Relaxed structures: Pm-3m BaSnO3(100) on Pn-3m Cu2O(110)

3 cells of BaSnO3(100) on 2 of Cu2O(110), with [010] along [001]; the film is strained by +2.8% and −3.0% in the plane and +0.3% along its normal. The learned potential PET-MAD placed the film on the substrate, for up to three pairs of terminations. DFT then relaxed up to 6 Å on each side of the interface, with the rest of the substrate held and the rest of the film rigid, and the same atoms of each slab alone.

The interface (15 Ba, 64 Cu, 77 O and 15 Sn atoms), relaxed in r2SCAN+rVV10:
171
Lattice="4.2398 0 0 0 11.9919 0 0 0 56" pbc="T T F"
Cu 1.817 3.002 6.627
Cu 1.817 8.998 6.627
O 2.245 0.005 7.309
O 0.049 3.002 7.279
O 2.245 6.001 7.309
O 0.049 8.998 7.279
Cu 3.363 1.411 7.438
Cu 3.365 4.595 7.442
Cu 3.363 7.407 7.438
Cu 3.365 10.591 7.442
Cu 1.143 0.005 8.756
Cu 1.143 6.001 8.756
Cu 0.923 2.997 8.942
Cu 0.923 8.993 8.942
O 0.05 0.005 10.256
Cu 3.24 1.518 10.299
O 2.153 3.004 10.322
Cu 3.244 4.486 10.293
O 0.05 6.001 10.256
Cu 3.24 7.514 10.299
O 2.153 9 10.322
Cu 3.244 10.482 10.293
Cu 1.06 0 11.778
Cu 1.06 2.998 11.778
Cu 1.06 5.996 11.778
Cu 1.06 8.994 11.778
O 2.12 0 13.277
Cu 3.18 1.499 13.277
O 0 2.998 13.277
Cu 3.18 4.497 13.277
O 2.12 5.996 13.277
Cu 3.18 7.495 13.277
O 0 8.994 13.277
Cu 3.18 10.493 13.277
Cu 1.06 0 14.776
Cu 1.06 2.998 14.776
Cu 1.06 5.996 14.776
Cu 1.06 8.994 14.776
O 0 0 16.275
Cu 3.18 1.499 16.275
O 2.12 2.998 16.275
Cu 3.18 4.497 16.275
O 0 5.996 16.275
Cu 3.18 7.495 16.275
O 2.12 8.994 16.275
Cu 3.18 10.493 16.275
Cu 1.06 0 17.773
Cu 1.06 2.998 17.773
Cu 1.06 5.996 17.773
Cu 1.06 8.994 17.773
O 2.12 0 19.273
Cu 3.18 1.499 19.273
O 0 2.998 19.273
Cu 3.18 4.497 19.273
O 2.12 5.996 19.273
Cu 3.18 7.495 19.273
O 0 8.994 19.273
Cu 3.18 10.493 19.273
Cu 1.06 0 20.771
Cu 1.06 2.998 20.771
Cu 1.06 5.996 20.771
Cu 1.06 8.994 20.771
O 0 0 22.27
Cu 3.18 1.499 22.27
O 2.12 2.998 22.27
Cu 3.18 4.497 22.27
O 0 5.996 22.27
Cu 3.18 7.495 22.27
O 2.12 8.994 22.27
Cu 3.18 10.493 22.27
Cu 1.06 0 23.77
Cu 1.06 2.998 23.77
Cu 1.06 5.996 23.77
Cu 1.06 8.994 23.77
O 2.205 0.07 25.19
O 2.206 5.931 25.189
Cu 3.198 7.473 25.167
O 4.213 8.996 25.244
Cu 3.198 10.52 25.168
Cu 3.301 1.548 25.269
Cu 3.302 4.453 25.269
O 0.184 3 25.394
Cu 0.999 6.059 26.569
Cu 0.998 11.938 26.57
Cu 0.899 8.999 26.833
Cu 1.064 3.003 27.048
Cu 3.057 1.453 27.946
Cu 3.058 4.558 27.945
O 3.989 6.152 27.907
O 3.988 11.851 27.909
Cu 2.849 7.571 28.147
Cu 2.849 10.432 28.148
O 1.774 9.001 28.419
O 2.225 3.006 28.531
Cu 0.964 0.411 29.215
Cu 0.965 5.603 29.214
O 2.205 0.97 30.571
O 2.205 5.044 30.571
Sn 2.302 3.007 30.68
O 0.157 3.007 30.823
Sn 2.418 7.091 30.847
Sn 2.418 10.915 30.847
O 0.243 6.981 30.888
O 0.243 11.025 30.889
O 2.373 9.003 31.27
Ba 0.235 1.044 32.82
O 2.322 3.007 32.773
Ba 0.235 4.97 32.82
O 2.365 6.827 32.867
Ba 0.265 9.003 32.92
O 2.365 11.179 32.868
O 2.356 1.025 34.939
O 0.231 3.007 34.886
Sn 2.352 3.007 34.895
O 2.356 4.989 34.939
O 0.244 7.003 34.928
Sn 2.365 6.988 34.914
O 2.367 9.003 34.864
O 0.244 11.004 34.928
Sn 2.365 11.018 34.914
Ba 0.241 1.009 36.969
O 2.361 3.007 36.969
Ba 0.241 5.006 36.969
O 2.361 7.005 36.969
Ba 0.241 9.004 36.969
O 2.361 11.002 36.969
O 2.361 1.009 39.038
O 0.241 3.007 39.038
Sn 2.361 3.007 39.038
O 2.361 5.006 39.038
O 0.241 7.005 39.038
Sn 2.361 7.005 39.038
O 2.361 9.004 39.038
O 0.241 11.002 39.038
Sn 2.361 11.002 39.038
Ba 0.241 1.009 41.106
O 2.361 3.007 41.106
Ba 0.241 5.006 41.106
O 2.361 7.005 41.106
Ba 0.241 9.004 41.106
O 2.361 11.002 41.106
O 2.361 1.009 43.174
O 0.241 3.007 43.174
Sn 2.361 3.007 43.174
O 2.361 5.006 43.174
O 0.241 7.005 43.174
Sn 2.361 7.005 43.174
O 2.361 9.004 43.174
O 0.241 11.002 43.174
Sn 2.361 11.002 43.174
Ba 0.239 1.007 45.211
O 2.36 3.008 45.239
Ba 0.239 5.004 45.211
O 2.36 7.006 45.239
Ba 0.239 9.001 45.211
O 2.36 11.003 45.239
O 2.361 1.008 47.273
O 0.24 3.007 47.306
Sn 2.36 3.007 47.314
O 2.361 5.005 47.273
O 0.24 7.004 47.306
Sn 2.36 7.004 47.314
O 2.361 9.002 47.273
O 0.24 11.001 47.306
Sn 2.36 11.002 47.314
Ba 0.242 1.008 49.235
Ba 0.242 5.005 49.235
Ba 0.242 9.002 49.235
O 2.357 3.006 49.355
O 2.357 7.003 49.355
O 2.357 11 49.355

The strained slab of Pm-3m BaSnO3(100) alone (15 Ba, 45 O and 15 Sn atoms), relaxed in r2SCAN+rVV10:
75
Lattice="4.2398 0 0 0 11.9919 0 0 0 32" pbc="T T F"
O 2.394 1.012 6.684
O 2.394 5.009 6.684
O 2.394 9.007 6.684
Sn 2.393 3.011 6.806
Sn 2.393 7.008 6.806
Sn 2.393 11.005 6.806
O 0.274 3.011 6.859
O 0.274 7.008 6.859
O 0.274 11.005 6.859
Ba 0.273 1.012 8.784
O 2.393 3.011 8.826
Ba 0.273 5.009 8.784
O 2.393 7.008 8.826
Ba 0.273 9.006 8.784
O 2.393 11.005 8.826
O 2.394 1.012 10.876
O 0.274 3.011 10.895
Sn 2.393 3.011 10.894
O 2.394 5.009 10.876
O 0.274 7.008 10.895
Sn 2.393 7.008 10.894
O 2.394 9.007 10.876
O 0.274 11.005 10.895
Sn 2.393 11.005 10.894
Ba 0.273 1.012 12.95
O 2.393 3.011 12.95
Ba 0.273 5.01 12.95
O 2.393 7.008 12.95
Ba 0.273 9.007 12.95
O 2.393 11.006 12.95
O 2.393 1.012 15.019
O 0.273 3.011 15.019
Sn 2.393 3.011 15.019
O 2.393 5.01 15.019
O 0.273 7.008 15.019
Sn 2.393 7.008 15.019
O 2.393 9.007 15.019
O 0.273 11.006 15.019
Sn 2.393 11.006 15.019
Ba 0.273 1.012 17.087
O 2.393 3.011 17.087
Ba 0.273 5.01 17.087
O 2.393 7.008 17.087
Ba 0.273 9.007 17.087
O 2.393 11.006 17.087
O 2.393 1.012 19.155
O 0.273 3.011 19.155
Sn 2.393 3.011 19.155
O 2.393 5.01 19.155
O 0.273 7.008 19.155
Sn 2.393 7.008 19.155
O 2.393 9.007 19.155
O 0.273 11.006 19.155
Sn 2.393 11.006 19.155
Ba 0.271 1.01 21.192
O 2.392 3.012 21.22
Ba 0.271 5.008 21.192
O 2.392 7.009 21.22
Ba 0.271 9.005 21.192
O 2.392 11.006 21.22
O 2.393 1.011 23.255
O 0.272 3.01 23.288
Sn 2.392 3.01 23.296
O 2.393 5.008 23.255
O 0.272 7.007 23.288
Sn 2.392 7.008 23.296
O 2.393 9.006 23.255
O 0.272 11.005 23.288
Sn 2.392 11.005 23.296
Ba 0.275 1.011 25.216
Ba 0.275 5.009 25.216
Ba 0.275 9.006 25.216
O 2.389 3.009 25.336
O 2.389 7.006 25.336
O 2.389 11.004 25.336

The interface (15 Ba, 64 Cu, 77 O and 15 Sn atoms), relaxed in r2SCAN+rVV10:
171
Lattice="4.2398 0 0 0 11.9919 0 0 0 57.6" pbc="T T F"
Cu 1.817 3.002 7.165
Cu 1.817 8.998 7.165
O 2.245 0.005 7.847
O 0.049 3.002 7.817
O 2.245 6.001 7.847
O 0.049 8.998 7.817
Cu 3.363 1.411 7.975
Cu 3.365 4.595 7.98
Cu 3.363 7.407 7.975
Cu 3.365 10.591 7.98
Cu 1.143 0.005 9.294
Cu 1.143 6.001 9.294
Cu 0.923 2.997 9.48
Cu 0.923 8.993 9.48
O 0.05 0.005 10.794
Cu 3.24 1.518 10.837
Cu 3.244 4.486 10.831
O 0.05 6.001 10.794
Cu 3.24 7.514 10.837
Cu 3.244 10.482 10.831
O 2.153 3.004 10.86
O 2.153 9 10.86
Cu 1.06 0 12.316
Cu 1.06 2.998 12.316
Cu 1.06 5.996 12.316
Cu 1.06 8.994 12.316
O 2.12 0 13.815
Cu 3.18 1.499 13.815
O 0 2.998 13.815
Cu 3.18 4.497 13.815
O 2.12 5.996 13.815
Cu 3.18 7.495 13.815
O 0 8.994 13.815
Cu 3.18 10.493 13.815
Cu 1.06 0 15.314
Cu 1.06 2.998 15.314
Cu 1.06 5.996 15.314
Cu 1.06 8.994 15.314
O 0 0 16.813
Cu 3.18 1.499 16.813
O 2.12 2.998 16.813
Cu 3.18 4.497 16.813
O 0 5.996 16.813
Cu 3.18 7.495 16.813
O 2.12 8.994 16.813
Cu 3.18 10.493 16.813
Cu 1.06 0 18.311
Cu 1.06 2.998 18.311
Cu 1.06 5.996 18.311
Cu 1.06 8.994 18.311
O 2.12 0 19.811
Cu 3.18 1.499 19.811
O 0 2.998 19.811
Cu 3.18 4.497 19.811
O 2.12 5.996 19.811
Cu 3.18 7.495 19.811
O 0 8.994 19.811
Cu 3.18 10.493 19.811
Cu 1.06 0 21.309
Cu 1.06 2.998 21.309
Cu 1.06 5.996 21.309
Cu 1.06 8.994 21.309
O 0 0 22.808
Cu 3.18 1.499 22.808
O 2.12 2.998 22.808
Cu 3.18 4.497 22.808
O 0 5.996 22.808
Cu 3.18 7.495 22.808
O 2.12 8.994 22.808
Cu 3.18 10.493 22.808
Cu 1.06 0 24.307
Cu 1.06 2.998 24.307
Cu 1.06 5.996 24.307
Cu 1.06 8.994 24.307
Cu 3.156 1.462 25.747
Cu 3.223 4.484 25.682
O 2.254 6.044 25.687
Cu 3.311 7.548 25.741
O 4.226 2.952 25.796
Cu 3.24 10.475 25.81
O 2.122 11.937 25.794
O 0.14 9.034 25.898
Cu 1.039 5.964 27.061
Cu 0.917 0.01 27.191
Cu 0.829 2.983 27.439
Cu 1.081 8.984 27.512
O 3.952 5.873 28.321
O 3.883 0.07 28.521
Cu 2.781 4.435 28.475
Cu 3.063 7.48 28.475
Cu 2.706 1.527 28.57
Cu 3.043 10.417 28.588
O 1.74 3.027 29.038
O 2.114 8.921 29.048
Cu 0.313 5.537 30.001
Cu 0.357 0.79 30.05
O 0.689 1.337 31.734
Ba 2.639 3.248 31.722
O 0.719 5.237 31.715
Ba 2.535 7.468 31.747
O 0.492 9.291 31.842
Ba 2.583 11.113 31.843
Sn 0.552 1.28 33.804
O 2.683 1.267 33.769
O 0.563 3.275 33.768
Sn 0.551 5.272 33.785
O 2.684 5.269 33.758
O 0.544 7.254 33.818
Sn 0.503 9.266 33.846
O 0.539 11.287 33.839
O 2.632 9.271 33.869
O 0.555 1.298 35.869
Ba 2.671 3.28 35.873
O 0.555 5.253 35.863
Ba 2.659 7.254 35.881
O 0.527 9.266 35.886
Ba 2.659 11.278 35.896
Sn 0.544 1.275 37.935
O 2.664 1.275 37.935
O 0.544 3.273 37.935
Sn 0.544 5.272 37.935
O 2.664 5.272 37.935
O 0.544 7.271 37.935
Sn 0.544 9.27 37.935
O 2.664 9.27 37.935
O 0.544 11.268 37.935
O 0.544 1.275 40.004
Ba 2.664 3.273 40.004
O 0.544 5.272 40.004
Ba 2.664 7.271 40.004
O 0.544 9.27 40.004
Ba 2.664 11.268 40.004
Sn 0.544 1.275 42.072
O 2.664 1.275 42.072
O 0.544 3.273 42.072
Sn 0.544 5.272 42.072
O 2.664 5.272 42.072
O 0.544 7.271 42.072
Sn 0.544 9.27 42.072
O 2.664 9.27 42.072
O 0.544 11.268 42.072
O 0.544 1.275 44.14
Ba 2.664 3.273 44.14
O 0.544 5.272 44.14
Ba 2.664 7.271 44.14
O 0.544 9.27 44.14
Ba 2.664 11.268 44.14
Sn 0.544 1.274 46.197
O 2.665 1.275 46.195
O 0.551 3.272 46.212
Sn 0.544 5.271 46.197
O 2.665 5.272 46.195
O 0.551 7.27 46.212
Sn 0.544 9.268 46.197
O 2.665 9.27 46.195
O 0.551 11.267 46.212
O 0.545 1.275 48.263
Ba 2.662 3.271 48.314
O 0.545 5.272 48.263
Ba 2.662 7.268 48.314
O 0.545 9.269 48.263
Ba 2.662 11.265 48.314
O 2.664 1.273 50.23
O 2.664 5.27 50.23
O 2.664 9.267 50.23
Sn 0.542 1.276 50.289
Sn 0.542 5.273 50.289
Sn 0.542 9.27 50.289
O 0.55 3.273 50.426
O 0.55 7.271 50.426
O 0.55 11.268 50.426

The strained slab of Pm-3m BaSnO3(100) alone (15 Ba, 45 O and 15 Sn atoms), relaxed in r2SCAN+rVV10:
75
Lattice="4.2398 0 0 0 11.9919 0 0 0 32" pbc="T T F"
O 0.561 1.262 6.665
O 0.561 5.26 6.665
O 0.561 9.257 6.665
Ba 2.681 3.261 6.793
Ba 2.681 7.258 6.793
Ba 2.681 11.255 6.793
Sn 0.561 1.262 8.702
O 2.681 1.262 8.716
Sn 0.561 5.26 8.702
O 2.681 5.26 8.716
Sn 0.561 9.257 8.702
O 2.681 9.257 8.716
O 0.562 3.261 8.751
O 0.562 7.258 8.751
O 0.562 11.255 8.751
O 0.561 1.263 10.784
Ba 2.681 3.261 10.804
O 0.561 5.26 10.784
Ba 2.681 7.258 10.804
O 0.561 9.257 10.784
Ba 2.681 11.256 10.804
Sn 0.561 1.263 12.845
O 2.681 1.263 12.845
O 0.561 3.261 12.845
Sn 0.561 5.26 12.845
O 2.681 5.26 12.845
O 0.561 7.259 12.845
Sn 0.561 9.258 12.845
O 2.681 9.258 12.845
O 0.561 11.256 12.845
O 0.561 1.263 14.913
Ba 2.681 3.261 14.913
O 0.561 5.26 14.913
Ba 2.681 7.259 14.913
O 0.561 9.258 14.913
Ba 2.681 11.256 14.913
Sn 0.561 1.263 16.982
O 2.681 1.263 16.982
O 0.561 3.261 16.982
Sn 0.561 5.26 16.982
O 2.681 5.26 16.982
O 0.561 7.259 16.982
Sn 0.561 9.258 16.982
O 2.681 9.258 16.982
O 0.561 11.256 16.982
O 0.561 1.263 19.05
Ba 2.681 3.261 19.05
O 0.561 5.26 19.05
Ba 2.681 7.259 19.05
O 0.561 9.258 19.05
Ba 2.681 11.256 19.05
Sn 0.561 1.262 21.106
O 2.682 1.263 21.105
O 0.567 3.26 21.121
Sn 0.561 5.259 21.106
O 2.682 5.26 21.105
O 0.567 7.258 21.121
Sn 0.561 9.257 21.106
O 2.682 9.258 21.105
O 0.567 11.255 21.121
O 0.562 1.263 23.172
Ba 2.679 3.259 23.223
O 0.562 5.26 23.172
Ba 2.679 7.256 23.223
O 0.562 9.257 23.172
Ba 2.679 11.253 23.223
O 2.68 1.261 25.139
O 2.68 5.258 25.139
O 2.68 9.255 25.139
Sn 0.559 1.264 25.199
Sn 0.559 5.261 25.199
Sn 0.559 9.258 25.199
O 0.567 3.261 25.336
O 0.567 7.259 25.336
O 0.567 11.256 25.336
